Relaxed surfaces of TmCoH3 (Cmcm)

Miller indices refer to the conventional cell with roughly a = 3.6 Å, b = 10.9 Å, c = 4.4 Å. A slab's termination, or an adsorbate's site, needn't be the most stable one. Unless it was free, the lattice is the bulk crystal's, which may come from another functional.

A (010) slab (8 Co, 24 H and 8 Tm atoms), relaxed in RPBE:
40
Lattice="4.5142 0 0 0 7.3142 0 0 0 24.8511" pbc="T T F"
H 0.043 3.656 7.578
H 2.214 3.656 7.578
H 0.043 7.313 7.578
H 2.214 7.313 7.578
Tm 3.386 1.827 8.338
Tm 3.386 5.484 8.338
Co 1.129 3.656 8.746
Co 1.129 7.313 8.746
H 1.129 1.828 8.78
H 1.129 5.485 8.78
H 3.386 1.829 10.549
H 3.386 5.486 10.549
Co 3.386 3.656 10.571
Co 3.386 7.313 10.571
Tm 1.129 1.828 11.08
Tm 1.129 5.485 11.08
H 2.279 0 11.698
H 4.492 0 11.698
H 2.279 3.657 11.698
H 4.492 3.657 11.698
H 0.022 1.828 13.153
H 2.235 1.828 13.153
H 0.022 5.485 13.153
H 2.235 5.485 13.153
Tm 3.386 0 13.771
Tm 3.386 3.657 13.771
Co 1.129 1.829 14.28
H 1.129 3.655 14.302
Co 1.129 5.486 14.28
H 1.129 7.313 14.302
H 3.386 -0.001 16.072
Co 3.386 1.829 16.105
H 3.386 3.657 16.072
Co 3.386 5.486 16.105
Tm 1.129 0 16.513
Tm 1.129 3.657 16.513
H 2.3 1.829 17.273
H 4.471 1.829 17.273
H 2.3 5.486 17.273
H 4.471 5.486 17.273

A (010) slab with O added as an adsorbate (16 Co, 48 H, 1 O and 16 Tm atoms), relaxed in RPBE with the first 52 atoms held:
81
Lattice="4.5142 7.3142 0 -4.5142 7.3142 0 0 0 24.8511" pbc="T T F"
H 0.043 3.656 6.328
H 2.214 3.656 6.328
H -4.471 7.313 6.328
H -2.3 7.313 6.328
H 0.043 7.313 6.328
H 2.214 7.313 6.328
H 0.043 10.97 6.328
H 2.214 10.97 6.328
Tm -1.129 1.827 7.088
Tm -1.129 5.484 7.088
Tm 3.386 5.484 7.088
Tm -1.129 9.142 7.088
H 1.129 1.828 7.53
Co 1.129 3.656 7.496
H -3.386 5.485 7.53
H 1.129 5.485 7.53
Co -3.386 7.313 7.496
Co 1.129 7.313 7.496
H 1.129 9.142 7.53
Co 1.129 10.97 7.496
H -1.129 1.829 9.299
Co -1.129 3.656 9.321
H -1.129 5.486 9.299
H 3.386 5.486 9.299
Co -1.129 7.313 9.321
Co 3.386 7.313 9.321
H -1.129 9.143 9.299
Co -1.129 10.97 9.321
Tm 1.129 1.828 9.83
Tm -3.386 5.485 9.83
Tm 1.129 5.485 9.83
Tm 1.129 9.142 9.83
H -2.235 3.657 10.448
H -0.022 3.657 10.448
H -2.235 7.314 10.448
H -0.022 7.314 10.448
H 2.279 7.314 10.448
H 4.492 7.314 10.448
H -2.235 10.971 10.448
H -0.022 10.971 10.448
H 0.022 1.828 11.903
H -2.279 5.485 11.903
H 0.022 5.485 11.903
H 2.235 5.485 11.903
H -2.279 9.142 11.903
H 0.022 9.142 11.903
H 2.235 9.142 11.903
H 0.022 12.799 11.903
Tm -1.129 3.657 12.521
Tm -1.129 7.314 12.521
Tm 3.386 7.314 12.521
Tm -1.129 10.971 12.521
Co 1.129 1.833 13.04
Co -3.386 5.485 12.999
H -3.386 7.323 13.045
Co 1.129 9.137 13.04
H 1.128 10.962 13.045
Co 1.128 5.485 13.055
H 1.128 3.685 13.196
H 1.128 7.286 13.196
Co -1.259 5.485 14.727
Co -0.998 12.8 14.727
H -1.131 3.659 14.802
H -1.131 7.312 14.802
H 3.388 7.311 14.802
H -1.126 10.974 14.802
Co -1.129 1.828 14.861
Co -1.129 9.143 14.861
Tm -3.386 7.348 15.264
Tm 1.129 10.937 15.264
Tm 1.129 3.873 15.65
Tm 1.128 7.099 15.649
H -2.25 5.485 15.95
H -0.007 12.8 15.95
H -0.053 1.852 16.029
H -0.428 5.485 15.953
H 2.686 5.485 15.953
H -0.053 9.119 16.029
H 2.31 9.118 16.029
H -2.204 9.167 16.029
O 1.129 5.486 17.007

A (010) slab with O added as an adsorbate (16 Co, 48 H, 1 O and 16 Tm atoms), relaxed in RPBE with the first 52 atoms held:
81
Lattice="4.5142 7.3142 0 -4.5142 7.3142 0 0 0 24.8511" pbc="T T F"
H 0.043 3.656 6.328
H 2.214 3.656 6.328
H -4.471 7.313 6.328
H -2.3 7.313 6.328
H 0.043 7.313 6.328
H 2.214 7.313 6.328
H 0.043 10.97 6.328
H 2.214 10.97 6.328
Tm -1.129 1.827 7.088
Tm -1.129 5.484 7.088
Tm 3.386 5.484 7.088
Tm -1.129 9.142 7.088
H 1.129 1.828 7.53
Co 1.129 3.656 7.496
H -3.386 5.485 7.53
H 1.129 5.485 7.53
Co -3.386 7.313 7.496
Co 1.129 7.313 7.496
H 1.129 9.142 7.53
Co 1.129 10.97 7.496
H -1.129 1.829 9.299
Co -1.129 3.656 9.321
H -1.129 5.486 9.299
H 3.386 5.486 9.299
Co -1.129 7.313 9.321
Co 3.386 7.313 9.321
H -1.129 9.143 9.299
Co -1.129 10.97 9.321
Tm 1.129 1.828 9.83
Tm -3.386 5.485 9.83
Tm 1.129 5.485 9.83
Tm 1.129 9.142 9.83
H -2.235 3.657 10.448
H -0.022 3.657 10.448
H -2.235 7.314 10.448
H -0.022 7.314 10.448
H 2.279 7.314 10.448
H 4.492 7.314 10.448
H -2.235 10.971 10.448
H -0.022 10.971 10.448
H 0.022 1.828 11.903
H -2.279 5.485 11.903
H 0.022 5.485 11.903
H 2.235 5.485 11.903
H -2.279 9.142 11.903
H 0.022 9.142 11.903
H 2.235 9.142 11.903
H 0.022 12.799 11.903
Tm -1.129 3.657 12.521
Tm -1.129 7.314 12.521
Tm 3.386 7.314 12.521
Tm -1.129 10.971 12.521
Co 1.122 1.833 13.028
H 1.136 3.663 13.044
Co 1.135 9.147 13.028
H 1.121 10.978 13.044
Co 1.138 5.494 13.062
H -3.41 7.301 13.141
H 1.153 7.301 13.142
Co 1.119 12.808 13.062
H 3.386 7.876 14.493
Co -1.128 2.036 14.765
H -1.128 3.713 14.803
H -1.128 7.286 14.805
Co -1.128 9.041 14.843
H -1.129 10.856 14.769
Co -1.129 5.527 14.862
Co -1.128 12.438 15.212
Tm 1.1 3.579 15.261
Tm 1.158 10.894 15.261
Tm -3.682 7.24 15.454
Tm 1.427 7.239 15.454
H -0.116 1.937 15.978
H -2.243 5.495 16.012
H -0.014 5.495 16.012
H -2.259 9.016 15.988
H 0.003 9.016 15.987
H 2.374 9.251 15.978
O 3.387 6.808 16.244
H 2.402 4.824 16.356
H -0.149 12.133 16.358

A (010) slab with O added as an adsorbate (16 Co, 48 H, 1 O and 16 Tm atoms), relaxed in RPBE with the first 52 atoms held:
81
Lattice="4.5142 7.3142 0 -4.5142 7.3142 0 0 0 24.8511" pbc="T T F"
H 0.043 3.656 6.328
H 2.214 3.656 6.328
H -4.471 7.313 6.328
H -2.3 7.313 6.328
H 0.043 7.313 6.328
H 2.214 7.313 6.328
H 0.043 10.97 6.328
H 2.214 10.97 6.328
Tm -1.129 1.827 7.088
Tm -1.129 5.484 7.088
Tm 3.386 5.484 7.088
Tm -1.129 9.142 7.088
H 1.129 1.828 7.53
Co 1.129 3.656 7.496
H -3.386 5.485 7.53
H 1.129 5.485 7.53
Co -3.386 7.313 7.496
Co 1.129 7.313 7.496
H 1.129 9.142 7.53
Co 1.129 10.97 7.496
H -1.129 1.829 9.299
Co -1.129 3.656 9.321
H -1.129 5.486 9.299
H 3.386 5.486 9.299
Co -1.129 7.313 9.321
Co 3.386 7.313 9.321
H -1.129 9.143 9.299
Co -1.129 10.97 9.321
Tm 1.129 1.828 9.83
Tm -3.386 5.485 9.83
Tm 1.129 5.485 9.83
Tm 1.129 9.142 9.83
H -2.235 3.657 10.448
H -0.022 3.657 10.448
H -2.235 7.314 10.448
H -0.022 7.314 10.448
H 2.279 7.314 10.448
H 4.492 7.314 10.448
H -2.235 10.971 10.448
H -0.022 10.971 10.448
H 0.022 1.828 11.903
H -2.279 5.485 11.903
H 0.022 5.485 11.903
H 2.235 5.485 11.903
H -2.279 9.142 11.903
H 0.022 9.142 11.903
H 2.235 9.142 11.903
H 0.022 12.799 11.903
Tm -1.129 3.657 12.521
Tm -1.129 7.314 12.521
Tm 3.386 7.314 12.521
Tm -1.129 10.971 12.521
H 1.129 3.646 13.038
Co 1.13 5.486 13.022
H 1.129 7.323 13.037
Co -3.386 9.137 13.032
Co 1.128 9.149 13.032
Co 1.123 12.801 13.038
H -3.388 7.313 13.079
H 1.126 10.973 13.078
H -1.131 3.648 14.803
Co -1.093 5.486 14.807
Co 3.322 5.487 14.837
H -1.131 7.32 14.803
H 3.373 7.328 14.821
H -1.14 10.954 14.823
Co 3.381 9.133 14.867
Co -1.133 9.151 14.867
Tm 1.102 3.629 15.239
Tm 1.101 7.343 15.239
Tm -3.381 7.269 15.32
Tm 1.133 11.014 15.318
H -0.051 1.813 16.039
H -2.062 5.483 15.994
H -0.031 5.486 15.981
H 2.202 5.486 15.991
H -2.224 9.128 16.031
H -0.051 9.158 16.04
H 2.29 9.158 16.032
O 0.185 12.8 16.478
H -0.474 12.8 17.187

A (010) slab (16 Co, 48 H and 16 Tm atoms), relaxed in RPBE with the first 52 atoms held:
80
Lattice="4.5142 7.3142 0 -4.5142 7.3142 0 0 0 24.8511" pbc="T T F"
H 0.043 3.656 6.328
H 2.214 3.656 6.328
H -4.471 7.313 6.328
H -2.3 7.313 6.328
H 0.043 7.313 6.328
H 2.214 7.313 6.328
H 0.043 10.97 6.328
H 2.214 10.97 6.328
Tm -1.129 1.827 7.088
Tm -1.129 5.484 7.088
Tm 3.386 5.484 7.088
Tm -1.129 9.142 7.088
H 1.129 1.828 7.53
Co 1.129 3.656 7.496
H -3.386 5.485 7.53
H 1.129 5.485 7.53
Co -3.386 7.313 7.496
Co 1.129 7.313 7.496
H 1.129 9.142 7.53
Co 1.129 10.97 7.496
H -1.129 1.829 9.299
Co -1.129 3.656 9.321
H -1.129 5.486 9.299
H 3.386 5.486 9.299
Co -1.129 7.313 9.321
Co 3.386 7.313 9.321
H -1.129 9.143 9.299
Co -1.129 10.97 9.321
Tm 1.129 1.828 9.83
Tm -3.386 5.485 9.83
Tm 1.129 5.485 9.83
Tm 1.129 9.142 9.83
H -2.235 3.657 10.448
H -0.022 3.657 10.448
H -2.235 7.314 10.448
H -0.022 7.314 10.448
H 2.279 7.314 10.448
H 4.492 7.314 10.448
H -2.235 10.971 10.448
H -0.022 10.971 10.448
H 0.022 1.828 11.903
H -2.279 5.485 11.903
H 0.022 5.485 11.903
H 2.235 5.485 11.903
H -2.279 9.142 11.903
H 0.022 9.142 11.903
H 2.235 9.142 11.903
H 0.022 12.799 11.903
Tm -1.129 3.657 12.521
Tm -1.129 7.314 12.521
Tm 3.386 7.314 12.521
Tm -1.129 10.971 12.521
Co 1.129 1.829 13.032
Co -3.386 5.486 13.032
Co 1.129 5.486 13.032
Co 1.129 9.143 13.032
H 1.129 3.656 13.052
H -3.386 7.313 13.052
H 1.129 7.312 13.052
H 1.129 10.969 13.052
H -1.128 3.658 14.821
H -1.128 7.315 14.821
H 3.385 7.315 14.821
H -1.129 10.972 14.821
Co -1.129 1.829 14.857
Co -1.128 5.486 14.857
Co 3.385 5.486 14.857
Co -1.129 9.143 14.857
Tm 1.129 3.658 15.264
Tm -3.386 7.315 15.264
Tm 1.129 7.314 15.264
Tm 1.129 10.971 15.264
H -0.041 1.829 16.025
H -2.216 5.486 16.025
H -0.042 5.486 16.026
H 2.299 5.486 16.026
H -2.216 9.143 16.025
H -0.041 9.143 16.025
H 2.298 9.143 16.025
H -0.041 12.8 16.025

A (010) slab with CO added as an adsorbate (1 C, 16 Co, 48 H, 1 O and 16 Tm atoms, net moment 1.5 μB), relaxed in RPBE with the first 52 atoms held:
82
Lattice="4.5142 7.3142 0 -4.5142 7.3142 0 0 0 24.8511" pbc="T T F"
H 0.043 3.656 6.328
H 2.214 3.656 6.328
H -4.471 7.313 6.328
H -2.3 7.313 6.328
H 0.043 7.313 6.328
H 2.214 7.313 6.328
H 0.043 10.97 6.328
H 2.214 10.97 6.328
Tm -1.129 1.827 7.088
Tm -1.129 5.484 7.088
Tm 3.386 5.484 7.088
Tm -1.129 9.142 7.088
H 1.129 1.828 7.53
Co 1.129 3.656 7.496
H -3.386 5.485 7.53
H 1.129 5.485 7.53
Co -3.386 7.313 7.496
Co 1.129 7.313 7.496
H 1.129 9.142 7.53
Co 1.129 10.97 7.496
H -1.129 1.829 9.299
Co -1.129 3.656 9.321
H -1.129 5.486 9.299
H 3.386 5.486 9.299
Co -1.129 7.313 9.321
Co 3.386 7.313 9.321
H -1.129 9.143 9.299
Co -1.129 10.97 9.321
Tm 1.129 1.828 9.83
Tm -3.386 5.485 9.83
Tm 1.129 5.485 9.83
Tm 1.129 9.142 9.83
H -2.235 3.657 10.448
H -0.022 3.657 10.448
H -2.235 7.314 10.448
H -0.022 7.314 10.448
H 2.279 7.314 10.448
H 4.492 7.314 10.448
H -2.235 10.971 10.448
H -0.022 10.971 10.448
H 0.022 1.828 11.903
H -2.279 5.485 11.903
H 0.022 5.485 11.903
H 2.235 5.485 11.903
H -2.279 9.142 11.903
H 0.022 9.142 11.903
H 2.235 9.142 11.903
H 0.022 12.799 11.903
Tm -1.129 3.657 12.521
Tm -1.129 7.314 12.521
Tm 3.386 7.314 12.521
Tm -1.129 10.971 12.521
Co 1.101 1.829 13.074
H 1.117 3.648 13.093
Co -3.385 5.486 13.065
Co 1.128 5.487 13.065
H -3.397 7.318 13.093
H 1.14 7.317 13.093
Co 1.157 9.143 13.074
H 1.14 10.962 13.093
H -2.615 9.138 14.498
H 0.358 9.138 14.499
H -1.129 3.664 14.847
H 3.386 7.304 14.848
Co -1.128 5.5 14.891
H -1.128 7.308 14.867
Co 3.386 9.14 14.933
H -1.128 10.98 14.863
Co -1.128 12.781 14.89
Co -1.129 9.132 15.158
Tm 1.076 3.715 15.319
Tm -3.44 7.252 15.322
Tm 1.183 7.252 15.322
Tm 1.181 11.029 15.319
H -0.008 1.827 16.094
H -2.204 5.51 16.084
H -0.052 5.51 16.084
H 2.311 5.456 16.083
H 2.266 9.141 16.095
H -0.054 12.77 16.083
C -1.132 9.142 16.883
O -1.135 9.146 18.069

A (010) slab with CO added as an adsorbate (1 C, 16 Co, 48 H, 1 O and 16 Tm atoms, net moment 2 μB), relaxed in RPBE with the first 52 atoms held:
82
Lattice="4.5142 7.3142 0 -4.5142 7.3142 0 0 0 24.8511" pbc="T T F"
H 0.043 3.656 6.328
H 2.214 3.656 6.328
H -4.471 7.313 6.328
H -2.3 7.313 6.328
H 0.043 7.313 6.328
H 2.214 7.313 6.328
H 0.043 10.97 6.328
H 2.214 10.97 6.328
Tm -1.129 1.827 7.088
Tm -1.129 5.484 7.088
Tm 3.386 5.484 7.088
Tm -1.129 9.142 7.088
H 1.129 1.828 7.53
Co 1.129 3.656 7.496
H -3.386 5.485 7.53
H 1.129 5.485 7.53
Co -3.386 7.313 7.496
Co 1.129 7.313 7.496
H 1.129 9.142 7.53
Co 1.129 10.97 7.496
H -1.129 1.829 9.299
Co -1.129 3.656 9.321
H -1.129 5.486 9.299
H 3.386 5.486 9.299
Co -1.129 7.313 9.321
Co 3.386 7.313 9.321
H -1.129 9.143 9.299
Co -1.129 10.97 9.321
Tm 1.129 1.828 9.83
Tm -3.386 5.485 9.83
Tm 1.129 5.485 9.83
Tm 1.129 9.142 9.83
H -2.235 3.657 10.448
H -0.022 3.657 10.448
H -2.235 7.314 10.448
H -0.022 7.314 10.448
H 2.279 7.314 10.448
H 4.492 7.314 10.448
H -2.235 10.971 10.448
H -0.022 10.971 10.448
H 0.022 1.828 11.903
H -2.279 5.485 11.903
H 0.022 5.485 11.903
H 2.235 5.485 11.903
H -2.279 9.142 11.903
H 0.022 9.142 11.903
H 2.235 9.142 11.903
H 0.022 12.799 11.903
Tm -1.129 3.657 12.521
Tm -1.129 7.314 12.521
Tm 3.386 7.314 12.521
Tm -1.129 10.971 12.521
Co 1.125 1.828 13.044
Co -3.348 5.487 13.04
Co 1.125 9.145 13.044
H 1.132 3.662 13.09
Co 1.113 5.487 13.077
H -3.379 7.311 13.074
H 1.132 7.306 13.09
H 1.136 10.973 13.074
H 0.144 12.799 14.307
H -1.147 3.646 14.819
H -1.147 7.324 14.819
Co -1.163 5.484 14.864
H 3.348 7.323 14.895
Co 3.369 9.125 14.869
Co -1.145 9.158 14.869
H -1.167 10.97 14.903
Tm 1.07 3.651 15.302
Tm 1.072 7.318 15.3
Tm -3.356 7.361 15.302
Tm 1.162 10.923 15.303
Co -1.131 12.791 15.364
H -0.068 1.825 16.042
H -2.264 5.485 16.011
H -0.108 5.485 16.044
H -0.066 9.145 16.042
H 2.292 9.123 16.046
H -2.223 9.159 16.047
H 2.037 5.484 16.175
C -0.352 12.801 16.923
O -0.068 12.806 18.075

A (010) slab (16 Co, 48 H and 16 Tm atoms, net moment 0.2 μB), relaxed in RPBE with the first 52 atoms held:
80
Lattice="4.5142 7.3142 0 -4.5142 7.3142 0 0 0 24.8511" pbc="T T F"
H 0.043 3.656 6.328
H 2.214 3.656 6.328
H -4.471 7.313 6.328
H -2.3 7.313 6.328
H 0.043 7.313 6.328
H 2.214 7.313 6.328
H 0.043 10.97 6.328
H 2.214 10.97 6.328
Tm -1.129 1.827 7.088
Tm -1.129 5.484 7.088
Tm 3.386 5.484 7.088
Tm -1.129 9.142 7.088
H 1.129 1.828 7.53
Co 1.129 3.656 7.496
H -3.386 5.485 7.53
H 1.129 5.485 7.53
Co -3.386 7.313 7.496
Co 1.129 7.313 7.496
H 1.129 9.142 7.53
Co 1.129 10.97 7.496
H -1.129 1.829 9.299
Co -1.129 3.656 9.321
H -1.129 5.486 9.299
H 3.386 5.486 9.299
Co -1.129 7.313 9.321
Co 3.386 7.313 9.321
H -1.129 9.143 9.299
Co -1.129 10.97 9.321
Tm 1.129 1.828 9.83
Tm -3.386 5.485 9.83
Tm 1.129 5.485 9.83
Tm 1.129 9.142 9.83
H -2.235 3.657 10.448
H -0.022 3.657 10.448
H -2.235 7.314 10.448
H -0.022 7.314 10.448
H 2.279 7.314 10.448
H 4.492 7.314 10.448
H -2.235 10.971 10.448
H -0.022 10.971 10.448
H 0.022 1.828 11.903
H -2.279 5.485 11.903
H 0.022 5.485 11.903
H 2.235 5.485 11.903
H -2.279 9.142 11.903
H 0.022 9.142 11.903
H 2.235 9.142 11.903
H 0.022 12.799 11.903
Tm -1.129 3.657 12.521
Tm -1.129 7.314 12.521
Tm 3.386 7.314 12.521
Tm -1.129 10.971 12.521
Co 1.096 1.829 13.026
Co 1.161 9.144 13.026
H 1.116 3.667 13.071
Co -3.386 5.487 13.055
Co 1.129 5.487 13.055
H -3.398 7.298 13.073
H 1.141 7.298 13.072
H 1.141 10.981 13.071
H -2.714 9.142 14.553
H 0.457 9.142 14.553
Co -1.129 9.141 14.677
H -1.129 3.623 14.837
H 3.386 7.347 14.839
Co -1.129 1.828 14.891
Co -1.129 5.491 14.9
H -1.129 7.434 14.926
H -1.129 10.849 14.922
Co -1.129 12.793 14.899
Tm 1.105 3.71 15.295
Tm -3.41 7.26 15.297
Tm 1.153 7.26 15.297
Tm 1.152 11.025 15.295
H -0.003 1.829 16.053
H -2.202 5.5 16.084
H -0.055 5.5 16.084
H 2.312 5.47 16.084
H 2.26 9.143 16.053
H -0.055 12.785 16.084

A (010) slab with N added as an adsorbate (16 Co, 48 H, 1 N and 16 Tm atoms), relaxed in RPBE with the first 52 atoms held:
81
Lattice="4.5142 7.3142 0 -4.5142 7.3142 0 0 0 24.8511" pbc="T T F"
H 0.043 3.656 6.328
H 2.214 3.656 6.328
H -4.471 7.313 6.328
H -2.3 7.313 6.328
H 0.043 7.313 6.328
H 2.214 7.313 6.328
H 0.043 10.97 6.328
H 2.214 10.97 6.328
Tm -1.129 1.827 7.088
Tm -1.129 5.484 7.088
Tm 3.386 5.484 7.088
Tm -1.129 9.142 7.088
H 1.129 1.828 7.53
Co 1.129 3.656 7.496
H -3.386 5.485 7.53
H 1.129 5.485 7.53
Co -3.386 7.313 7.496
Co 1.129 7.313 7.496
H 1.129 9.142 7.53
Co 1.129 10.97 7.496
H -1.129 1.829 9.299
Co -1.129 3.656 9.321
H -1.129 5.486 9.299
H 3.386 5.486 9.299
Co -1.129 7.313 9.321
Co 3.386 7.313 9.321
H -1.129 9.143 9.299
Co -1.129 10.97 9.321
Tm 1.129 1.828 9.83
Tm -3.386 5.485 9.83
Tm 1.129 5.485 9.83
Tm 1.129 9.142 9.83
H -2.235 3.657 10.448
H -0.022 3.657 10.448
H -2.235 7.314 10.448
H -0.022 7.314 10.448
H 2.279 7.314 10.448
H 4.492 7.314 10.448
H -2.235 10.971 10.448
H -0.022 10.971 10.448
H 0.022 1.828 11.903
H -2.279 5.485 11.903
H 0.022 5.485 11.903
H 2.235 5.485 11.903
H -2.279 9.142 11.903
H 0.022 9.142 11.903
H 2.235 9.142 11.903
H 0.022 12.799 11.903
Tm -1.129 3.657 12.521
Tm -1.129 7.314 12.521
Tm 3.386 7.314 12.521
Tm -1.129 10.971 12.521
Co 1.128 1.83 13.034
Co 1.128 5.486 13.039
H -3.387 7.317 13.04
Co 1.128 9.139 13.033
H 1.127 10.966 13.039
Co 1.128 12.799 13.024
H 1.133 3.668 13.099
H 1.133 7.301 13.098
H -1.135 3.662 14.811
Co -1.187 5.485 14.816
H -1.135 7.309 14.81
H 3.397 7.393 14.798
H -1.118 10.889 14.797
Co -1.13 1.833 14.86
Co -1.131 9.137 14.861
Co -1.063 12.799 14.874
Tm -3.389 7.331 15.242
Tm 1.126 10.953 15.241
Tm 1.145 3.746 15.38
Tm 1.145 7.223 15.381
H -0.052 1.841 16.029
H -2.234 5.485 15.99
H -0.234 5.483 16.016
H -2.205 9.133 16.028
H -0.052 9.127 16.027
H 2.309 9.149 16.027
H 0.049 12.798 16.001
N 2.15 5.484 16.376
H 2.649 5.485 17.27

A (010) slab with N added as an adsorbate (16 Co, 48 H, 1 N and 16 Tm atoms, net moment 1 μB), relaxed in RPBE with the first 52 atoms held:
81
Lattice="4.5142 7.3142 0 -4.5142 7.3142 0 0 0 24.8511" pbc="T T F"
H 0.043 3.656 6.328
H 2.214 3.656 6.328
H -4.471 7.313 6.328
H -2.3 7.313 6.328
H 0.043 7.313 6.328
H 2.214 7.313 6.328
H 0.043 10.97 6.328
H 2.214 10.97 6.328
Tm -1.129 1.827 7.088
Tm -1.129 5.484 7.088
Tm 3.386 5.484 7.088
Tm -1.129 9.142 7.088
H 1.129 1.828 7.53
Co 1.129 3.656 7.496
H -3.386 5.485 7.53
H 1.129 5.485 7.53
Co -3.386 7.313 7.496
Co 1.129 7.313 7.496
H 1.129 9.142 7.53
Co 1.129 10.97 7.496
H -1.129 1.829 9.299
Co -1.129 3.656 9.321
H -1.129 5.486 9.299
H 3.386 5.486 9.299
Co -1.129 7.313 9.321
Co 3.386 7.313 9.321
H -1.129 9.143 9.299
Co -1.129 10.97 9.321
Tm 1.129 1.828 9.83
Tm -3.386 5.485 9.83
Tm 1.129 5.485 9.83
Tm 1.129 9.142 9.83
H -2.235 3.657 10.448
H -0.022 3.657 10.448
H -2.235 7.314 10.448
H -0.022 7.314 10.448
H 2.279 7.314 10.448
H 4.492 7.314 10.448
H -2.235 10.971 10.448
H -0.022 10.971 10.448
H 0.022 1.828 11.903
H -2.279 5.485 11.903
H 0.022 5.485 11.903
H 2.235 5.485 11.903
H -2.279 9.142 11.903
H 0.022 9.142 11.903
H 2.235 9.142 11.903
H 0.022 12.799 11.903
Tm -1.129 3.657 12.521
Tm -1.129 7.314 12.521
Tm 3.386 7.314 12.521
Tm -1.129 10.971 12.521
Co 1.144 1.867 13.046
Co 1.123 5.456 13.042
Co 1.087 9.179 13.006
Co 1.148 12.762 13.048
H 1.131 3.655 13.076
H -3.365 7.316 13.067
H 1.112 7.314 13.062
H 1.115 10.976 13.066
H 2.047 9.285 14.256
N 3.425 7.311 14.747
H -1.092 7.266 14.816
Co -1.089 9.119 14.843
H -1.089 11 14.831
H -1.07 3.689 14.907
Co -1.097 5.5 14.875
Co -1.095 12.694 14.955
Co -1.039 1.962 15.07
Tm 1.191 3.662 15.314
Tm -3.447 7.313 15.287
Tm 1.269 7.307 15.293
Tm 1.14 11 15.337
H -2.18 5.516 16.048
H 0.004 5.522 16.026
H -2.154 9.11 16.018
H 0.013 9.114 16.001
H 2.324 5.383 16.124
H -0.008 12.696 16.13
H 0.103 1.918 16.167
H 2.41 9.312 16.275
